Relaxed structures from a DFT study of these cases:
- tetrakis(dimethylamido)molybdenum adsorbed on a full inhibitor layer of butanethiol (bound by BuSH → C4H9* + S* + ½ H2; 2.7 per nm²) on bare W(110)
- the reaction [S]* + Mo(NMe2)4 → NMe2* + [S]Mo(NMe2)3* (Mo(NMe2)4 = tetrakis(dimethylamido)molybdenum) at a full inhibitor layer of butanethiol (bound by BuSH → C4H9* + S* + ½ H2; 2.7 per nm²) on bare W(110)
- the reaction Mo(NMe2)4 → C8H23MoN4* + H* (by C-H scission; Mo(NMe2)4 = tetrakis(dimethylamido)molybdenum) at a full inhibitor layer of butanethiol (bound by BuSH → C4H9* + S* + ½ H2; 2.7 per nm²) on bare W(110)
- the reaction Mo(NMe2)4 → Mo(NMe2)3* + NMe2* (Mo(NMe2)4 = tetrakis(dimethylamido)molybdenum) at a full inhibitor layer of butanethiol (bound by BuSH → C4H9* + S* + ½ H2; 2.7 per nm²) on bare W(110)
- tetrakis(dimethylamido)molybdenum adsorbed on a full inhibitor layer of butanethiol (bound by BuSH → C4H9* + S* + ½ H2; 2.7 per nm²), less one molecule per cell, on bare W(110)
- the reaction Mo(NMe2)4 → C8H23MoN4* + H* (by C-H scission; Mo(NMe2)4 = tetrakis(dimethylamido)molybdenum) at a full inhibitor layer of butanethiol (bound by BuSH → C4H9* + S* + ½ H2; 2.7 per nm²), less one molecule per cell, on bare W(110)
- the reaction [S]* + Mo(NMe2)4 → NMe2* + [S]Mo(NMe2)3* (Mo(NMe2)4 = tetrakis(dimethylamido)molybdenum) at a full inhibitor layer of butanethiol (bound by BuSH → C4H9* + S* + ½ H2; 2.7 per nm²), less one molecule per cell, on bare W(110)
- the reaction Mo(NMe2)4 → Mo(NMe2)3* + NMe2* (Mo(NMe2)4 = tetrakis(dimethylamido)molybdenum) at a full inhibitor layer of butanethiol (bound by BuSH → C4H9* + S* + ½ H2; 2.7 per nm²), less one molecule per cell, on bare W(110)

They can include metastable forms and reference structures, such as a clean host or a free molecule. Learned potentials proposed many of the starting structures, and made any amorphous part.

A slab (C24H60MoN4S4W84), relaxed in r2SCAN+rVV10 with the first 42 atoms held:
177
Lattice="12.9382 0 0 -5.9863 11.47 0 0 0 30" pbc="T T F"
W 3.862 0.273 6
W 11.586 0.819 6
W 6.373 1.365 6
W 1.159 1.912 6
W 8.883 2.458 6
W 3.669 3.004 6
W -1.545 3.55 6
W 6.179 4.096 6
W 0.965 4.643 6
W 8.69 5.189 6
W 3.476 5.735 6
W -1.738 6.281 6
W 5.986 6.827 6
W 0.772 7.374 6
W 8.497 7.92 6
W 3.283 8.466 6
W -1.931 9.012 6
W 5.793 9.558 6
W 0.579 10.104 6
W -4.635 10.651 6
W 3.09 11.197 6
W 0 0 8.235
W 7.724 0.546 8.235
W 2.51 1.092 8.235
W 10.235 1.639 8.235
W 5.021 2.185 8.235
W -0.193 2.731 8.235
W 7.531 3.277 8.235
W 2.317 3.823 8.235
W 10.042 4.37 8.235
W 4.828 4.916 8.235
W -0.386 5.462 8.235
W 7.338 6.008 8.235
W 2.124 6.554 8.235
W -3.09 7.101 8.235
W 4.635 7.647 8.235
W -0.579 8.193 8.235
W 7.145 8.739 8.235
W 1.931 9.285 8.235
W -3.283 9.832 8.235
W 4.441 10.378 8.235
W -0.772 10.924 8.235
W 3.878 0.248 10.427
W 6.373 1.357 10.447
W -1.549 3.561 10.438
W 0.988 4.629 10.438
W 8.466 7.919 10.444
W 11.587 0.832 10.487
W 1.166 1.918 10.478
W 8.897 2.473 10.487
W 3.674 3.02 10.486
W 6.192 4.129 10.495
W 8.694 5.189 10.494
W 3.473 5.719 10.513
W -1.741 6.269 10.462
W 5.98 6.84 10.51
W 0.773 7.362 10.487
W 3.267 8.473 10.456
W -1.931 8.998 10.476
W 5.801 9.572 10.489
W 0.566 10.096 10.475
W -4.654 10.65 10.482
W 3.081 11.193 10.47
W 5.039 2.176 12.549
W 7.757 0.501 12.643
W 2.568 1.046 12.578
W -0.257 2.76 12.625
W 7.492 3.217 12.635
W -0.342 5.432 12.597
W -3.188 7.147 12.602
W 4.654 7.706 12.624
W -3.241 9.81 12.622
W 4.4 10.391 12.603
W 0.034 0.015 12.728
W 10.242 1.653 12.655
W 2.064 6.587 12.688
W -0.639 8.188 12.683
W 1.912 9.202 12.666
W -0.753 10.914 12.689
W 2.336 3.809 12.792
W 10.048 4.373 12.765
W 4.772 4.898 12.775
W 7.377 6.041 12.76
W 7.204 8.855 12.799
S -1.728 6.34 14.309
C 9.499 0.385 14.374
S 1.204 1.944 14.352
C -1.612 9.754 14.422
N 3.675 4.063 14.506
S 8.312 4.42 14.507
S 5.696 6.498 14.482
H 5.546 0.173 14.601
H 8.377 0.213 14.585
H 4.5 2.065 14.563
H -2.703 9.596 14.647
H 3.905 10.788 14.556
C 2.162 7.951 14.676
H 2.091 9.088 14.713
C 7 10.119 14.714
H 6.41 11.089 14.706
H -1.172 8.812 14.8
H 3.186 7.82 15.043
H 2.829 5.861 15.132
H 6.218 9.46 15.11
C 4.305 2.95 15.208
C -1.081 10.922 15.228
H -4.021 10.895 15.264
H 10.976 1.594 15.44
H 4.067 0.08 15.542
C 9.978 1.169 15.614
C 3.184 4.938 15.567
H 0.915 6.404 15.58
H 5.236 3.269 15.689
H 0.239 7.987 15.677
C -4.818 10.309 15.731
H 9.304 2.02 15.752
C 1.186 7.45 15.752
H 3.621 2.527 15.962
H -4.395 9.331 15.97
H 0.699 10.059 16.046
H 2.358 4.454 16.108
H 3.982 5.172 16.277
Mo 7.353 6.06 16.314
H 5.066 8.225 16.299
C -0.187 10.586 16.41
H 6.754 1.048 16.471
H 9.927 4.286 16.579
H 0.214 0.473 16.739
H -2.381 7.829 16.743
H 4.737 10.95 16.689
H -1.763 5.511 16.809
C 10.019 0.299 16.868
H 8.136 3.179 17.028
N 9.194 6.234 16.963
C -5.214 11.041 17.012
H 3.051 11.302 17.015
C 6.213 0.378 17.146
C 10.186 5.18 17.141
H -0.718 9.899 17.08
H 2.655 7.009 17.249
C 1.733 7.593 17.169
H 2.621 0.659 17.287
C 5.391 8.202 17.337
H 2.023 8.637 17.35
C -3.169 7.488 17.429
H 5.337 0.918 17.517
N 6.674 4.629 17.452
N 6.605 7.424 17.508
H -3.925 8.263 17.504
H 7.048 10.425 17.612
H 5.528 9.23 17.69
C 7.494 3.5 17.846
C -4 11.435 17.846
H 4.576 7.779 17.942
H 6.861 0.161 17.998
H 11.394 1.561 17.968
C 10.428 1.07 18.114
H 6.859 2.657 18.133
H 4.829 3.831 18.087
H 4.914 5.599 18.093
H 0.466 6.083 18.065
H -3.391 10.562 18.1
H 10.264 4.924 18.207
C 0.739 7.129 18.225
H -0.181 7.716 18.183
C 5.484 4.692 18.28
H 9.698 1.846 18.355
H -2.705 7.35 18.417
H 8.123 3.75 18.711
H 1.697 0.456 18.778
C 6.997 7.5 18.913
H 10.516 0.413 18.982
H 7.836 6.838 19.118
H 1.148 7.219 19.234
H 7.278 8.527 19.184
H 5.755 4.663 19.344
H 6.16 7.218 19.564

A slab (C18H42NS3W84), relaxed in r2SCAN+rVV10 with the first 42 atoms held:
148
Lattice="12.9382 0 0 -5.9863 11.47 0 0 0 30" pbc="T T F"
W 3.862 0.273 6
W 11.586 0.819 6
W 6.373 1.365 6
W 1.159 1.912 6
W 8.883 2.458 6
W 3.669 3.004 6
W -1.545 3.55 6
W 6.179 4.096 6
W 0.965 4.643 6
W 8.69 5.189 6
W 3.476 5.735 6
W -1.738 6.281 6
W 5.986 6.827 6
W 0.772 7.374 6
W 8.497 7.92 6
W 3.283 8.466 6
W -1.931 9.012 6
W 5.793 9.558 6
W 0.579 10.104 6
W -4.635 10.651 6
W 3.09 11.197 6
W 0 0 8.235
W 7.724 0.546 8.235
W 2.51 1.092 8.235
W 10.235 1.639 8.235
W 5.021 2.185 8.235
W -0.193 2.731 8.235
W 7.531 3.277 8.235
W 2.317 3.823 8.235
W 10.042 4.37 8.235
W 4.828 4.916 8.235
W -0.386 5.462 8.235
W 7.338 6.008 8.235
W 2.124 6.554 8.235
W -3.09 7.101 8.235
W 4.635 7.647 8.235
W -0.579 8.193 8.235
W 7.145 8.739 8.235
W 1.931 9.285 8.235
W -3.283 9.832 8.235
W 4.441 10.378 8.235
W -0.772 10.924 8.235
W 3.873 0.255 10.434
W 8.7 5.189 10.444
W 8.473 7.918 10.439
W 3.262 8.476 10.439
W 11.592 0.828 10.491
W 6.372 1.357 10.452
W 1.166 1.918 10.497
W 8.887 2.457 10.47
W 3.673 3.024 10.502
W -1.551 3.555 10.459
W 6.192 4.111 10.477
W 0.983 4.633 10.452
W 3.472 5.717 10.523
W -1.737 6.277 10.463
W 5.98 6.833 10.499
W 0.769 7.358 10.485
W -1.935 8.999 10.478
W 5.799 9.569 10.505
W 0.562 10.102 10.467
W -4.656 10.645 10.496
W 3.091 11.202 10.476
W 7.746 0.504 12.635
W 2.571 1.045 12.6
W 5.054 2.178 12.556
W -0.196 2.743 12.633
W 7.542 3.301 12.595
W 10.013 4.374 12.629
W -0.33 5.434 12.634
W -3.185 7.1 12.617
W 4.573 7.717 12.619
W 1.916 9.229 12.635
W -3.257 9.787 12.628
W 4.395 10.423 12.614
W 10.244 1.679 12.72
W 7.353 5.983 12.651
W 2.065 6.583 12.698
W -0.626 8.209 12.661
W -0.766 10.904 12.693
W 2.381 3.834 12.836
W 4.82 4.925 12.797
W 7.152 8.795 12.808
W -5.94 11.447 12.755
S -1.935 5.999 14.349
C 9.401 0.433 14.406
S 1.234 1.94 14.396
S 5.939 6.806 14.389
C -1.594 9.706 14.424
N 3.801 4.1 14.549
H 5.51 0.166 14.586
H 8.288 0.297 14.629
H 4.52 2.053 14.557
H 10.509 2.384 14.589
C 2.277 7.95 14.624
H -2.689 9.567 14.648
H 2.108 9.081 14.653
C 6.939 9.972 14.739
H -1.161 8.756 14.804
H 3.865 10.94 14.762
H 6.67 11.077 14.752
H 3.304 7.919 15.017
H 5.998 9.553 15.116
C 9.912 1.608 15.224
C 4.378 2.937 15.218
C -1.062 10.878 15.231
H 3.186 5.969 15.258
H 1.13 6.319 15.527
H 4.083 0.008 15.592
H 9.066 2.215 15.557
H 0.336 7.846 15.564
H -4.088 10.494 15.569
H 5.327 3.192 15.7
C 3.444 4.999 15.652
C 1.319 7.386 15.689
H -4.522 8.796 15.785
C -4.917 9.82 15.811
H 0.77 10.033 15.923
H 11.684 0.693 15.99
H 3.681 2.535 15.969
H 2.593 4.591 16.213
H -0.996 3.167 16.282
H 4.291 5.117 16.34
H 6.832 1.04 16.366
C 10.859 1.296 16.37
C -0.088 10.555 16.352
C 11.4 2.564 17.016
C 6.366 0.344 17.071
H 10.327 0.679 17.103
C 1.805 7.599 17.119
H -0.564 9.863 17.055
H 2.785 7.126 17.243
C 7.555 10.133 17.231
H 1.966 8.67 17.294
H -5.751 11.164 17.273
H 10.591 3.178 17.42
H 5.527 0.864 17.54
H 6.707 9.488 17.486
H 7.095 0.114 17.849
H -0.851 2.33 17.831
H 0.677 5.967 17.988
H -0.157 7.515 18.042
H -3.418 10.607 18.009
C 0.823 7.039 18.139
H -3.887 8.921 18.228
C -4.259 9.948 18.243
H 1.17 7.191 19.162
H -4.585 10.173 19.26

A molecule (C6H18MoN3S, net moment 1 μB), relaxed in r2SCAN+rVV10:
29
C6H18MoN3S
S -0.107 -2.1 -2.073
Mo -0.07 -0.579 -0.545
C 1.85 1.328 -1.738
N 1.614 0.365 -0.675
C 2.847 -0.238 -0.201
H 0.907 1.757 -2.079
H 2.344 0.857 -2.598
H 2.493 2.141 -1.378
H 3.519 0.533 0.198
H 2.639 -0.96 0.589
H 3.372 -0.76 -1.013
C 0.347 -0.598 2.4
N -0.14 -1.327 1.244
C -0.873 -2.525 1.612
H 1.023 -1.225 2.997
H 0.894 0.293 2.088
H -0.478 -0.285 3.054
H -0.234 -3.196 2.201
H -1.198 -3.057 0.72
H -1.753 -2.283 2.223
C -1.359 2.081 -0.226
N -1.462 0.75 -0.794
C -2.781 0.476 -1.334
H -1.566 2.844 -0.987
H -0.356 2.254 0.167
H -2.079 2.225 0.591
H -3.03 1.205 -2.116
H -3.553 0.546 -0.556
H -2.81 -0.52 -1.771

A slab (C20H51MoN4S3W84), relaxed in r2SCAN+rVV10 with the first 42 atoms held:
163
Lattice="12.9382 0 0 -5.9863 11.47 0 0 0 27.5" pbc="T T F"
W 3.862 0.273 6
W 11.586 0.819 6
W 6.373 1.365 6
W 1.159 1.912 6
W 8.883 2.458 6
W 3.669 3.004 6
W -1.545 3.55 6
W 6.179 4.096 6
W 0.965 4.643 6
W 8.69 5.189 6
W 3.476 5.735 6
W -1.738 6.281 6
W 5.986 6.827 6
W 0.772 7.374 6
W 8.497 7.92 6
W 3.283 8.466 6
W -1.931 9.012 6
W 5.793 9.558 6
W 0.579 10.104 6
W -4.635 10.651 6
W 3.09 11.197 6
W 0 0 8.235
W 7.724 0.546 8.235
W 2.51 1.092 8.235
W 10.235 1.639 8.235
W 5.021 2.185 8.235
W -0.193 2.731 8.235
W 7.531 3.277 8.235
W 2.317 3.823 8.235
W 10.042 4.37 8.235
W 4.828 4.916 8.235
W -0.386 5.462 8.235
W 7.338 6.008 8.235
W 2.124 6.554 8.235
W -3.09 7.101 8.235
W 4.635 7.647 8.235
W -0.579 8.193 8.235
W 7.145 8.739 8.235
W 1.931 9.285 8.235
W -3.283 9.832 8.235
W 4.441 10.378 8.235
W -0.772 10.924 8.235
W -1.541 3.542 10.413
W 5.968 6.841 10.431
W 3.879 0.25 10.452
W 11.59 0.822 10.475
W 6.38 1.377 10.472
W 1.168 1.9 10.471
W 8.875 2.456 10.487
W 3.671 2.994 10.477
W 6.18 4.105 10.486
W 0.974 4.633 10.472
W 8.681 5.203 10.477
W 3.47 5.733 10.483
W -1.748 6.281 10.505
W 0.772 7.367 10.492
W 8.489 7.921 10.487
W 3.274 8.466 10.473
W -1.95 8.989 10.496
W 5.798 9.568 10.471
W 0.579 10.116 10.458
W -4.628 10.654 10.496
W 3.093 11.204 10.482
W 2.598 1.077 12.624
W 5.066 2.196 12.641
W -0.232 2.762 12.61
W 10.071 4.289 12.593
W 4.805 4.895 12.615
W 7.254 6.055 12.646
W 7.11 8.717 12.625
W 1.916 9.23 12.644
W 4.46 10.432 12.632
W -0.751 10.918 12.588
W 0.049 0.01 12.697
W 7.766 0.531 12.673
W 10.248 1.634 12.71
W 7.526 3.3 12.683
W 2.342 3.816 12.657
W -0.425 5.451 12.662
W 2.129 6.529 12.726
W -3.135 7.051 12.75
W 4.62 7.679 12.652
W -0.57 8.247 12.661
W -3.303 9.819 12.744
C 9.483 0.37 14.422
S 1.337 2.188 14.363
S 8.61 5.031 14.354
S -1.337 6.873 14.442
C 2.894 7.849 14.389
C -5.067 9.959 14.381
H 10.531 2.34 14.625
H 1.752 5.915 14.617
H 8.389 0.233 14.689
H 3.978 7.947 14.7
H 2.462 8.868 14.653
H 7.177 9.121 14.694
H -5.669 10.863 14.7
H 3.963 10.856 14.726
H -2.851 9.695 14.792
H 5.08 1.808 14.963
C 2.22 6.785 15.238
C 10.067 1.5 15.263
C -3.85 9.882 15.311
H 4.064 3.158 15.551
H 11.984 0.667 15.693
H 7.074 2.965 15.692
H 3.986 5.664 15.659
H 1.329 7.199 15.72
H 9.252 2.044 15.754
H 8.728 7.828 15.806
H -3.696 10.852 15.797
C 4.543 2.219 15.855
H 0.796 10.36 15.886
H 3.767 1.495 16.112
C 11.166 1.135 16.249
C 3.14 6.078 16.223
H -0.894 3.112 16.287
H 2.003 4.236 16.324
H 6.135 4.315 16.317
C -4.023 8.766 16.341
C 6.537 3.328 16.583
H -0.794 10.393 16.649
H -1.959 8.27 16.733
C 0.269 10.24 16.844
N 5.468 2.412 16.945
H 3.554 6.829 16.906
H 8.005 8.99 16.912
H 10.789 0.384 16.952
C 11.678 2.361 16.992
C 2.428 4.982 17.002
H 2.69 11.2 17.033
H 0.397 9.199 17.176
C -2.84 8.612 17.278
H 7.244 3.442 17.407
H 10.883 2.82 17.586
H 1.61 5.391 17.6
H -0.438 2.106 17.663
H 3.118 4.468 17.676
H -2.595 9.563 17.756
N 0.746 11.178 17.848
H 2.651 1.972 18.043
C 2.185 11.118 18.005
H -3.053 7.88 18.059
Mo 5.573 1.157 18.397
H 1.778 0.494 18.48
H 2.493 10.161 18.452
H 8.526 0.456 18.647
C 2.569 1.188 18.797
N 3.831 0.486 18.945
H 5.361 3.982 19.274
H 2.241 1.647 19.742
N 6.307 2.199 19.846
H -2.997 10.214 19.802
C -2.212 10.956 20
C 5.903 3.57 20.126
H -1.262 10.42 20.067
H 6.782 4.2 20.311
H 7.262 0.567 20.748
C 7.041 1.616 20.954
H 5.259 3.632 21.014
H -2.427 11.41 20.978
H 7.994 2.141 21.111
H 6.476 1.673 21.894

A slab (C20H51MoN4S3W84), relaxed in r2SCAN+rVV10 with the first 42 atoms held:
163
Lattice="12.9382 0 0 -5.9863 11.47 0 0 0 27.5" pbc="T T F"
W 3.862 0.273 6
W 11.586 0.819 6
W 6.373 1.365 6
W 1.159 1.912 6
W 8.883 2.458 6
W 3.669 3.004 6
W -1.545 3.55 6
W 6.179 4.096 6
W 0.965 4.643 6
W 8.69 5.189 6
W 3.476 5.735 6
W -1.738 6.281 6
W 5.986 6.827 6
W 0.772 7.374 6
W 8.497 7.92 6
W 3.283 8.466 6
W -1.931 9.012 6
W 5.793 9.558 6
W 0.579 10.104 6
W -4.635 10.651 6
W 3.09 11.197 6
W 0 0 8.235
W 7.724 0.546 8.235
W 2.51 1.092 8.235
W 10.235 1.639 8.235
W 5.021 2.185 8.235
W -0.193 2.731 8.235
W 7.531 3.277 8.235
W 2.317 3.823 8.235
W 10.042 4.37 8.235
W 4.828 4.916 8.235
W -0.386 5.462 8.235
W 7.338 6.008 8.235
W 2.124 6.554 8.235
W -3.09 7.101 8.235
W 4.635 7.647 8.235
W -0.579 8.193 8.235
W 7.145 8.739 8.235
W 1.931 9.285 8.235
W -3.283 9.832 8.235
W 4.441 10.378 8.235
W -0.772 10.924 8.235
W 3.879 0.251 10.448
W -1.541 3.544 10.414
W 5.968 6.839 10.431
W 11.593 0.821 10.48
W 6.38 1.377 10.47
W 1.168 1.9 10.472
W 8.875 2.457 10.487
W 3.672 2.995 10.478
W 6.18 4.105 10.486
W 0.974 4.634 10.472
W 8.681 5.203 10.48
W 3.47 5.733 10.483
W -1.746 6.282 10.505
W 0.772 7.367 10.491
W 8.489 7.92 10.482
W 3.274 8.466 10.472
W -1.951 8.99 10.497
W 5.797 9.568 10.469
W 0.579 10.115 10.458
W -4.628 10.654 10.5
W 3.094 11.205 10.482
W 2.598 1.078 12.621
W 5.065 2.194 12.636
W -0.235 2.769 12.609
W 10.069 4.29 12.598
W 4.808 4.893 12.618
W 7.259 6.054 12.647
W 4.623 7.68 12.648
W 7.118 8.712 12.618
W 1.917 9.229 12.641
W 4.461 10.432 12.633
W -0.749 10.918 12.583
W 0.05 0.006 12.71
W 7.763 0.531 12.672
W 10.251 1.636 12.71
W 7.523 3.298 12.685
W 2.345 3.816 12.661
W -0.428 5.456 12.667
W 2.129 6.529 12.725
W -3.13 7.062 12.748
W -0.573 8.247 12.663
W -3.311 9.829 12.738
C 9.472 0.366 14.405
S 1.333 2.186 14.356
S 8.598 5.011 14.359
C 2.894 7.847 14.382
C -5.053 9.868 14.4
S -1.348 6.884 14.454
H 10.586 2.299 14.632
H 1.756 5.911 14.606
H 2.46 8.867 14.642
H 8.379 0.235 14.684
H 3.978 7.945 14.697
H 7.196 9.037 14.727
H 3.948 10.845 14.7
H 7.288 10.787 14.694
H -2.882 10.199 14.834
H 4.915 1.683 15.066
C 2.216 6.786 15.227
C 10.073 1.477 15.258
C -3.831 9.817 15.323
H 7.101 2.686 15.543
H -3.627 8.776 15.589
H 11.938 0.546 15.708
H 9.271 2.044 15.737
H 3.976 5.666 15.687
H 1.319 7.2 15.696
H 0.103 9.592 15.816
H 4.219 3.106 15.872
C 4.592 2.09 16.051
C 3.12 6.086 16.231
H 1.7 0.218 16.288
C 11.135 1.05 16.258
H -0.826 2.979 16.349
H 2.014 4.226 16.335
H 3.766 1.465 16.397
H 2.37 10.298 16.435
H 6.409 4.002 16.488
C 6.76 2.963 16.555
C -4.041 10.662 16.584
H 10.704 0.308 16.94
H 3.522 6.843 16.915
C -0.137 9.577 16.89
H 6.841 10.025 16.919
N 5.69 2.087 16.997
C 11.698 2.232 17.032
C 2.391 5.001 17.008
H -1.205 9.774 17.001
H 7.606 2.922 17.243
H -3.108 10.716 17.152
H 0.054 8.559 17.262
C -5.148 10.083 17.458
C 2.068 10.309 17.491
H 10.92 2.719 17.626
H 1.537 5.413 17.552
N 0.644 10.551 17.639
H -0.441 1.92 17.708
H 3.054 4.522 17.731
H 8.043 9.073 17.79
H 2.339 9.331 17.917
H 2.643 11.08 18.007
Mo 5.88 0.719 18.345
H -5.315 10.698 18.345
H 3.395 2.273 18.778
H 2.155 1.019 18.928
N 4.143 0.341 19.109
C 3.127 1.36 19.311
H 6.506 3.402 19.454
H -3.085 10.161 19.536
N 7.061 1.396 19.72
H -1.346 9.857 19.685
C -2.129 10.598 19.856
C 7.049 2.78 20.167
H 8.073 3.169 20.25
H 1.73 10.968 20.33
H 2.997 1.601 20.376
C 7.761 0.536 20.66
H 8.819 0.825 20.737
H -2.2 10.79 20.935
H 6.577 2.885 21.153
H 7.33 0.6 21.669

A slab (C12H27S3W84), relaxed in r2SCAN+rVV10 with the first 42 atoms held:
126
Lattice="12.9382 0 0 -5.9863 11.47 0 0 0 25" pbc="T T F"
W 3.862 0.273 6
W 11.586 0.819 6
W 6.373 1.365 6
W 1.159 1.912 6
W 8.883 2.458 6
W 3.669 3.004 6
W -1.545 3.55 6
W 6.179 4.096 6
W 0.965 4.643 6
W 8.69 5.189 6
W 3.476 5.735 6
W -1.738 6.281 6
W 5.986 6.827 6
W 0.772 7.374 6
W 8.497 7.92 6
W 3.283 8.466 6
W -1.931 9.012 6
W 5.793 9.558 6
W 0.579 10.104 6
W -4.635 10.651 6
W 3.09 11.197 6
W 0 0 8.235
W 7.724 0.546 8.235
W 2.51 1.092 8.235
W 10.235 1.639 8.235
W 5.021 2.185 8.235
W -0.193 2.731 8.235
W 7.531 3.277 8.235
W 2.317 3.823 8.235
W 10.042 4.37 8.235
W 4.828 4.916 8.235
W -0.386 5.462 8.235
W 7.338 6.008 8.235
W 2.124 6.554 8.235
W -3.09 7.101 8.235
W 4.635 7.647 8.235
W -0.579 8.193 8.235
W 7.145 8.739 8.235
W 1.931 9.285 8.235
W -3.283 9.832 8.235
W 4.441 10.378 8.235
W -0.772 10.924 8.235
W -1.545 3.545 10.415
W 5.971 6.841 10.435
W 3.877 0.245 10.451
W 11.592 0.821 10.484
W 6.378 1.375 10.465
W 1.168 1.901 10.473
W 8.875 2.456 10.486
W 3.671 2.993 10.477
W 6.179 4.107 10.485
W 0.973 4.634 10.471
W 8.68 5.203 10.482
W 3.472 5.732 10.484
W -1.746 6.28 10.501
W 0.775 7.367 10.489
W 8.488 7.925 10.484
W 3.277 8.465 10.474
W -1.946 8.989 10.488
W 5.8 9.568 10.472
W 0.58 10.115 10.459
W -4.633 10.658 10.496
W 3.096 11.203 10.482
W 2.608 1.078 12.627
W 5.063 2.192 12.622
W -0.245 2.773 12.606
W 10.059 4.297 12.607
W 4.808 4.884 12.619
W 4.627 7.678 12.649
W 7.124 8.72 12.632
W 1.918 9.224 12.642
W 4.465 10.437 12.636
W -0.747 10.927 12.59
W 0.052 0.014 12.713
W 7.761 0.529 12.67
W 10.241 1.636 12.713
W 7.512 3.29 12.685
W 2.342 3.811 12.658
W -0.426 5.455 12.661
W 7.271 6.058 12.652
W 2.133 6.526 12.726
W -3.126 7.072 12.731
W -0.566 8.244 12.658
W -3.303 9.818 12.741
S 1.298 2.156 14.344
C 9.447 0.361 14.41
S 8.53 4.908 14.368
S -1.361 6.876 14.44
C 2.903 7.843 14.385
C -4.98 9.888 14.424
H 10.56 2.3 14.627
H 1.775 5.895 14.596
H -2.707 9.974 14.642
H 8.361 0.212 14.692
H 3.988 7.946 14.692
H 2.459 8.853 14.657
H 3.939 10.85 14.711
H 7.279 9.052 14.756
H -5.53 10.811 14.76
C 2.246 6.762 15.225
C -3.685 9.774 15.231
C 10.032 1.487 15.254
H 4.054 5.692 15.62
H -3.569 8.742 15.571
H 9.219 2.063 15.705
H 1.358 7.16 15.723
H 11.869 0.529 15.752
H 2.348 0.301 16.028
H 2.18 4.131 16.184
C 3.184 6.047 16.187
C 11.075 1.071 16.278
H -0.838 2.976 16.322
C -3.564 10.747 16.403
H -2.563 10.642 16.832
C 2.511 4.887 16.902
H 3.555 6.784 16.908
H 10.616 0.362 16.977
C 11.656 2.264 17.021
H 7.309 10.64 17.077
H 1.636 5.222 17.463
C -4.621 10.489 17.469
H 10.883 2.788 17.588
H 3.198 4.405 17.599
H -0.502 1.952 17.719
H -4.559 9.464 17.844
H -4.492 11.165 18.316
